Relaxed structures from a DFT study of C at the Σ7 (0001) twist grain boundary in hcp Ru

They can include metastable forms and reference structures, such as a clean host or a free molecule. Learned potentials proposed many of the starting structures, and made any amorphous part.

A slab (CRu252), relaxed in r2SCAN with the first 42 atoms held:
253
Lattice="12.3917 0 0 -6.1959 10.7316 0 0 0 36.44" pbc="T T F"
Ru -0.404 1.616 17.037
Ru 4.999 2.562 17.022
Ru 7.678 3.186 17.038
Ru 5.791 5.193 17.037
Ru -1.197 6.139 17.022
Ru 1.482 6.764 17.038
Ru -0.404 8.771 17.037
Ru 4.999 9.717 17.022
Ru -4.714 10.341 17.038
Ru 4.094 0.047 17.108
Ru 6.776 0.592 17.065
Ru 9.41 1.075 17.054
Ru 2.312 2.092 17.068
Ru 10.29 3.625 17.108
Ru 0.58 4.17 17.065
Ru 3.214 4.652 17.054
Ru 8.508 5.67 17.068
Ru 4.094 7.202 17.108
Ru 6.776 7.747 17.065
Ru -2.982 8.229 17.054
Ru 2.312 9.247 17.068
Ru 2.089 3.521 19.33
Ru 8.285 7.098 19.33
Ru 2.089 10.676 19.33
Ru 5.636 0.456 19.384
Ru 2.968 0.955 19.371
Ru 0.403 1.478 19.4
Ru 10.098 1.994 19.373
Ru 7.394 2.418 19.402
Ru 4.719 3.048 19.416
Ru -0.56 4.034 19.384
Ru 9.164 4.532 19.371
Ru 6.599 5.055 19.4
Ru 3.901 5.571 19.373
Ru 1.198 5.995 19.402
Ru -1.477 6.625 19.416
Ru 5.636 7.611 19.384
Ru 2.968 8.11 19.371
Ru 0.403 8.633 19.4
Ru -2.294 9.148 19.373
Ru -4.998 9.573 19.402
Ru 4.719 10.202 19.416
C 2.626 7.73 5.432
Ru 2.927 6.101 6.387
Ru 1.053 8.268 6.388
Ru 3.87 8.82 6.386
Ru 8.215 0.124 6.495
Ru 10.872 0.575 6.505
Ru 1.147 1.077 6.508
Ru 3.789 1.602 6.507
Ru 6.464 2.099 6.505
Ru 9.108 2.61 6.505
Ru -0.624 3.141 6.504
Ru 2.023 3.634 6.505
Ru 4.688 4.156 6.505
Ru 7.333 4.668 6.506
Ru -2.391 5.18 6.505
Ru 0.211 5.643 6.499
Ru 5.629 6.684 6.495
Ru 8.212 7.213 6.502
Ru -1.509 7.721 6.505
Ru 6.461 9.259 6.509
Ru -3.276 9.779 6.506
Ru -0.626 10.291 6.506
Ru 6.746 0.574 8.549
Ru 9.411 1.089 8.547
Ru -0.331 1.598 8.549
Ru 4.981 2.621 8.548
Ru 0.557 4.149 8.55
Ru 5.864 5.17 8.545
Ru -1.22 6.2 8.546
Ru 1.442 6.709 8.526
Ru 4.092 7.218 8.532
Ru 6.75 7.734 8.548
Ru -2.985 8.24 8.549
Ru 2.327 9.26 8.53
Ru -4.753 10.282 8.548
Ru 4.096 0.067 8.551
Ru 2.322 2.106 8.551
Ru 7.636 3.129 8.55
Ru -2.101 3.642 8.554
Ru 3.213 4.649 8.578
Ru 8.52 5.685 8.552
Ru -0.346 8.757 8.577
Ru 4.993 9.784 8.578
Ru 8.225 0.061 10.665
Ru 10.878 0.579 10.693
Ru 1.145 1.085 10.689
Ru 3.798 1.596 10.685
Ru 6.454 2.104 10.687
Ru 9.112 2.618 10.682
Ru -0.626 3.132 10.68
Ru 2.026 3.639 10.681
Ru 4.687 4.153 10.693
Ru 7.338 4.662 10.685
Ru -2.397 5.175 10.681
Ru 0.261 5.687 10.677
Ru 2.914 6.198 10.658
Ru 5.564 6.709 10.671
Ru 8.222 7.219 10.674
Ru -1.514 7.727 10.692
Ru 1.147 8.239 10.661
Ru 3.796 8.747 10.657
Ru 6.458 9.26 10.694
Ru -3.28 9.774 10.685
Ru -0.627 10.288 10.687
Ru 4.096 0.063 12.849
Ru 6.753 0.575 12.831
Ru 9.403 1.086 12.832
Ru -0.339 1.599 12.835
Ru 2.326 2.107 12.839
Ru 4.986 2.614 12.834
Ru 7.638 3.138 12.834
Ru -2.099 3.64 12.847
Ru 0.556 4.153 12.831
Ru 3.207 4.667 12.838
Ru 5.858 5.176 12.827
Ru 8.522 5.684 12.837
Ru -1.211 6.192 12.825
Ru 1.445 6.719 12.825
Ru 4.092 7.218 12.84
Ru 6.752 7.729 12.83
Ru -2.989 8.24 12.838
Ru -0.334 8.75 12.833
Ru 2.328 9.257 12.829
Ru 4.981 9.766 12.831
Ru -4.753 10.292 12.836
Ru 8.224 0.057 14.924
Ru 2.028 3.637 14.926
Ru 8.222 7.213 14.924
Ru 10.869 0.561 14.966
Ru 1.134 1.104 14.963
Ru 3.792 1.588 14.963
Ru 6.477 2.105 14.96
Ru 9.116 2.616 14.968
Ru -0.622 3.143 14.961
Ru 4.675 4.14 14.966
Ru 7.329 4.681 14.961
Ru -2.402 5.165 14.96
Ru 0.279 5.684 14.961
Ru 2.92 6.195 14.967
Ru 5.573 6.718 14.961
Ru -1.521 7.715 14.967
Ru 1.135 8.257 14.959
Ru 3.792 8.742 14.958
Ru 6.475 9.26 14.962
Ru -3.276 9.771 14.97
Ru -0.622 10.294 14.962
Ru 1.523 0.43 21.477
Ru 11.258 0.978 21.477
Ru 8.605 1.468 21.477
Ru 5.921 1.979 21.472
Ru 3.272 2.491 21.478
Ru 0.629 3.009 21.47
Ru 10.359 3.516 21.513
Ru 7.719 4.008 21.478
Ru 5.062 4.555 21.477
Ru 2.409 5.045 21.477
Ru -0.275 5.556 21.472
Ru -2.924 6.068 21.478
Ru 6.825 6.586 21.47
Ru 4.163 7.093 21.513
Ru 1.523 7.585 21.478
Ru -1.133 8.132 21.477
Ru -3.787 8.622 21.477
Ru 5.921 9.133 21.472
Ru 3.272 9.645 21.478
Ru 0.629 10.163 21.47
Ru -2.033 10.67 21.513
Ru 5.643 0.445 23.602
Ru 2.989 0.96 23.603
Ru 0.341 1.468 23.607
Ru 10.07 1.982 23.604
Ru 7.411 2.485 23.607
Ru 4.756 3.009 23.609
Ru 2.103 3.516 23.593
Ru -0.553 4.023 23.602
Ru 9.185 4.537 23.603
Ru 6.537 5.045 23.607
Ru 3.874 5.559 23.604
Ru 1.215 6.063 23.607
Ru -1.44 6.586 23.609
Ru -4.093 7.093 23.593
Ru 5.643 7.6 23.602
Ru 2.989 8.115 23.603
Ru 0.341 8.622 23.607
Ru -2.322 9.137 23.604
Ru -4.981 9.64 23.607
Ru 4.756 10.163 23.608
Ru 2.103 10.67 23.593
Ru 1.513 0.45 25.756
Ru 11.248 0.96 25.755
Ru 8.594 1.47 25.761
Ru 5.939 1.981 25.754
Ru 3.281 2.492 25.761
Ru 0.628 3.005 25.759
Ru -2.028 3.515 25.767
Ru 7.709 4.027 25.756
Ru 5.052 4.537 25.755
Ru 2.398 5.047 25.761
Ru -0.257 5.558 25.754
Ru -2.915 6.069 25.76
Ru 6.824 6.582 25.759
Ru 4.168 7.092 25.767
Ru 1.513 7.604 25.756
Ru -1.144 8.114 25.755
Ru -3.798 8.624 25.761
Ru 5.939 9.135 25.753
Ru 3.281 9.647 25.761
Ru 0.628 10.159 25.759
Ru -2.028 10.669 25.767
Ru 5.646 0.448 27.891
Ru 2.989 0.96 27.89
Ru 0.334 1.47 27.893
Ru 10.07 1.98 27.891
Ru 7.414 2.492 27.893
Ru 4.759 3.003 27.893
Ru 2.103 3.514 27.889
Ru -0.55 4.025 27.891
Ru 9.185 4.537 27.89
Ru 6.53 5.047 27.893
Ru 3.874 5.557 27.891
Ru 1.218 6.069 27.893
Ru -1.437 6.58 27.893
Ru -4.092 7.091 27.889
Ru 5.646 7.602 27.891
Ru 2.989 8.114 27.89
Ru 0.334 8.625 27.893
Ru -2.322 9.134 27.891
Ru -4.977 9.646 27.893
Ru 4.759 10.157 27.893
Ru 2.103 10.669 27.889
Ru 1.515 0.448 29.937
Ru 11.25 0.962 29.936
Ru 8.594 1.473 29.938
Ru 5.937 1.981 29.936
Ru 3.284 2.492 29.938
Ru 0.627 3.004 29.938
Ru -2.028 3.515 29.939
Ru 7.711 4.025 29.937
Ru 5.054 4.539 29.936
Ru 2.399 5.05 29.938
Ru -0.259 5.558 29.936
Ru -2.912 6.069 29.938
Ru 6.822 6.581 29.938
Ru 4.168 7.092 29.939
Ru 1.515 7.602 29.937
Ru -1.142 8.116 29.936
Ru -3.797 8.628 29.938
Ru 5.937 9.136 29.936
Ru 3.284 9.646 29.938
Ru 0.627 10.158 29.938
Ru -2.028 10.669 29.939

A slab (Ru252), relaxed in r2SCAN with the first 42 atoms held:
252
Lattice="12.3917 0 0 -6.1959 10.7316 0 0 0 36.44" pbc="T T F"
Ru -0.404 1.616 17.037
Ru 4.999 2.562 17.022
Ru 7.678 3.186 17.038
Ru 5.791 5.193 17.037
Ru -1.197 6.139 17.022
Ru 1.482 6.764 17.038
Ru -0.404 8.771 17.037
Ru 4.999 9.717 17.022
Ru -4.714 10.341 17.038
Ru 4.094 0.047 17.108
Ru 6.776 0.592 17.065
Ru 9.41 1.075 17.054
Ru 2.312 2.092 17.068
Ru 10.29 3.625 17.108
Ru 0.58 4.17 17.065
Ru 3.214 4.652 17.054
Ru 8.508 5.67 17.068
Ru 4.094 7.202 17.108
Ru 6.776 7.747 17.065
Ru -2.982 8.229 17.054
Ru 2.312 9.247 17.068
Ru 2.089 3.521 19.33
Ru 8.285 7.098 19.33
Ru 2.089 10.676 19.33
Ru 5.636 0.456 19.384
Ru 2.968 0.955 19.371
Ru 0.403 1.478 19.4
Ru 10.098 1.994 19.373
Ru 7.394 2.418 19.402
Ru 4.719 3.048 19.416
Ru -0.56 4.034 19.384
Ru 9.164 4.532 19.371
Ru 6.599 5.055 19.4
Ru 3.901 5.571 19.373
Ru 1.198 5.995 19.402
Ru -1.477 6.625 19.416
Ru 5.636 7.611 19.384
Ru 2.968 8.11 19.371
Ru 0.403 8.633 19.4
Ru -2.294 9.148 19.373
Ru -4.998 9.573 19.402
Ru 4.719 10.202 19.416
Ru 8.225 0.06 6.5
Ru 10.88 0.57 6.504
Ru 1.145 1.084 6.503
Ru 3.8 1.595 6.502
Ru 6.457 2.103 6.504
Ru 9.109 2.614 6.502
Ru -0.623 3.125 6.502
Ru 2.029 3.637 6.5
Ru 4.684 4.147 6.504
Ru 7.341 4.661 6.503
Ru -2.396 5.172 6.502
Ru 0.261 5.68 6.504
Ru 2.914 6.191 6.502
Ru 5.572 6.703 6.502
Ru 8.225 7.214 6.5
Ru -1.512 7.724 6.504
Ru 1.145 8.239 6.503
Ru 3.8 8.749 6.502
Ru 6.457 9.258 6.504
Ru -3.282 9.769 6.502
Ru -0.624 10.28 6.502
Ru 4.096 0.061 8.549
Ru 6.751 0.572 8.547
Ru 9.407 1.084 8.546
Ru -0.33 1.594 8.545
Ru 2.326 2.105 8.547
Ru 4.981 2.616 8.544
Ru 7.637 3.127 8.545
Ru -2.1 3.638 8.549
Ru 0.555 4.15 8.547
Ru 3.211 4.661 8.546
Ru 5.866 5.171 8.545
Ru 8.522 5.682 8.547
Ru -1.215 6.194 8.544
Ru 1.441 6.705 8.545
Ru 4.096 7.215 8.549
Ru 6.751 7.727 8.547
Ru -2.985 8.239 8.546
Ru -0.33 8.748 8.545
Ru 2.326 9.259 8.547
Ru 4.981 9.771 8.544
Ru -4.755 10.282 8.545
Ru 8.226 0.061 10.673
Ru 10.881 0.573 10.686
Ru 1.146 1.083 10.684
Ru 3.799 1.593 10.679
Ru 6.455 2.104 10.685
Ru 9.112 2.616 10.68
Ru -0.626 3.128 10.679
Ru 2.03 3.638 10.673
Ru 4.685 4.15 10.686
Ru 7.342 4.66 10.684
Ru -2.397 5.17 10.679
Ru 0.26 5.681 10.685
Ru 2.916 6.193 10.68
Ru 5.57 6.705 10.679
Ru -4.166 7.215 10.673
Ru -1.511 7.727 10.686
Ru 1.146 8.237 10.684
Ru 3.799 8.748 10.679
Ru 6.455 9.259 10.685
Ru -3.28 9.77 10.68
Ru -0.626 10.283 10.679
Ru 4.097 0.061 12.846
Ru 6.753 0.573 12.835
Ru 9.404 1.085 12.837
Ru -0.337 1.596 12.832
Ru 2.327 2.106 12.836
Ru 4.985 2.612 12.83
Ru 7.638 3.136 12.832
Ru -2.099 3.638 12.846
Ru 0.557 4.15 12.835
Ru 3.208 4.662 12.837
Ru 5.859 5.173 12.832
Ru 8.523 5.683 12.836
Ru -1.211 6.189 12.83
Ru 1.442 6.713 12.832
Ru 4.097 7.215 12.846
Ru 6.753 7.727 12.835
Ru -2.988 8.239 12.837
Ru -0.337 8.75 12.832
Ru 2.327 9.26 12.836
Ru 4.985 9.767 12.83
Ru -4.753 10.29 12.832
Ru 8.224 0.058 14.925
Ru 2.029 3.635 14.925
Ru 8.224 7.212 14.925
Ru 10.871 0.561 14.966
Ru 1.135 1.103 14.961
Ru 3.793 1.587 14.961
Ru 6.476 2.105 14.961
Ru 9.116 2.616 14.969
Ru -0.622 3.14 14.962
Ru 4.675 4.138 14.966
Ru 7.33 4.68 14.961
Ru -2.403 5.164 14.961
Ru 0.28 5.682 14.961
Ru 2.92 6.194 14.969
Ru 5.574 6.717 14.962
Ru -1.521 7.715 14.966
Ru 1.135 8.257 14.961
Ru 3.793 8.741 14.961
Ru 6.476 9.259 14.961
Ru -3.276 9.771 14.969
Ru -0.622 10.294 14.962
Ru 1.523 0.431 21.477
Ru 11.258 0.979 21.477
Ru 8.605 1.468 21.477
Ru 5.921 1.979 21.472
Ru 3.271 2.492 21.478
Ru 0.629 3.009 21.47
Ru 10.358 3.516 21.513
Ru 7.719 4.008 21.477
Ru 5.062 4.556 21.477
Ru 2.409 5.046 21.477
Ru -0.275 5.556 21.472
Ru -2.925 6.069 21.477
Ru 6.825 6.587 21.47
Ru 4.162 7.094 21.513
Ru 1.523 7.586 21.477
Ru -1.134 8.133 21.477
Ru -3.787 8.623 21.477
Ru 5.921 9.134 21.472
Ru 3.271 9.646 21.478
Ru 0.629 10.164 21.47
Ru -2.033 10.671 21.513
Ru 5.642 0.447 23.602
Ru 2.988 0.962 23.602
Ru 0.34 1.469 23.607
Ru 10.069 1.984 23.604
Ru 7.41 2.487 23.607
Ru 4.755 3.01 23.608
Ru 2.102 3.517 23.593
Ru -0.554 4.024 23.602
Ru 9.184 4.539 23.602
Ru 6.536 5.046 23.606
Ru 3.873 5.561 23.604
Ru 1.214 6.064 23.607
Ru -1.441 6.588 23.608
Ru -4.094 7.094 23.593
Ru 5.642 7.601 23.602
Ru 2.988 8.116 23.602
Ru 0.34 8.623 23.606
Ru -2.323 9.138 23.604
Ru -4.981 9.641 23.607
Ru 4.755 10.165 23.608
Ru 2.102 10.672 23.593
Ru 1.511 0.452 25.756
Ru 11.247 0.962 25.754
Ru 8.593 1.472 25.761
Ru 5.938 1.983 25.753
Ru 3.28 2.494 25.76
Ru 0.626 3.007 25.759
Ru -2.029 3.517 25.767
Ru 7.707 4.029 25.756
Ru 5.051 4.539 25.754
Ru 2.397 5.049 25.761
Ru -0.258 5.56 25.753
Ru -2.916 6.072 25.76
Ru 6.822 6.584 25.759
Ru 4.167 7.094 25.767
Ru 1.511 7.606 25.756
Ru -1.145 8.116 25.754
Ru -3.799 8.626 25.76
Ru 5.938 9.137 25.753
Ru 3.28 9.649 25.76
Ru 0.626 10.161 25.759
Ru -2.029 10.671 25.767
Ru 5.644 0.45 27.891
Ru 2.987 0.962 27.89
Ru 0.332 1.473 27.892
Ru 10.068 1.982 27.891
Ru 7.413 2.495 27.892
Ru 4.758 3.005 27.893
Ru 2.102 3.517 27.889
Ru -0.552 4.027 27.891
Ru 9.183 4.54 27.89
Ru 6.528 5.05 27.892
Ru 3.872 5.56 27.89
Ru 1.217 6.072 27.892
Ru -1.438 6.582 27.893
Ru -4.094 7.094 27.889
Ru 5.644 7.605 27.891
Ru 2.987 8.117 27.89
Ru 0.332 8.627 27.892
Ru -2.324 9.137 27.89
Ru -4.979 9.649 27.892
Ru 4.758 10.159 27.893
Ru 2.102 10.671 27.889
Ru 1.513 0.451 29.936
Ru 11.248 0.965 29.936
Ru 8.593 1.476 29.937
Ru 5.935 1.984 29.936
Ru 3.283 2.495 29.937
Ru 0.625 3.006 29.938
Ru -2.03 3.518 29.938
Ru 7.709 4.028 29.936
Ru 5.052 4.542 29.935
Ru 2.397 5.053 29.937
Ru -0.261 5.561 29.935
Ru -2.913 6.072 29.937
Ru 6.821 6.583 29.938
Ru 4.166 7.095 29.938
Ru 1.513 7.605 29.936
Ru -1.144 8.119 29.935
Ru -3.799 8.63 29.937
Ru 5.935 9.138 29.935
Ru 3.282 9.649 29.937
Ru 0.625 10.161 29.938
Ru -2.03 10.672 29.938
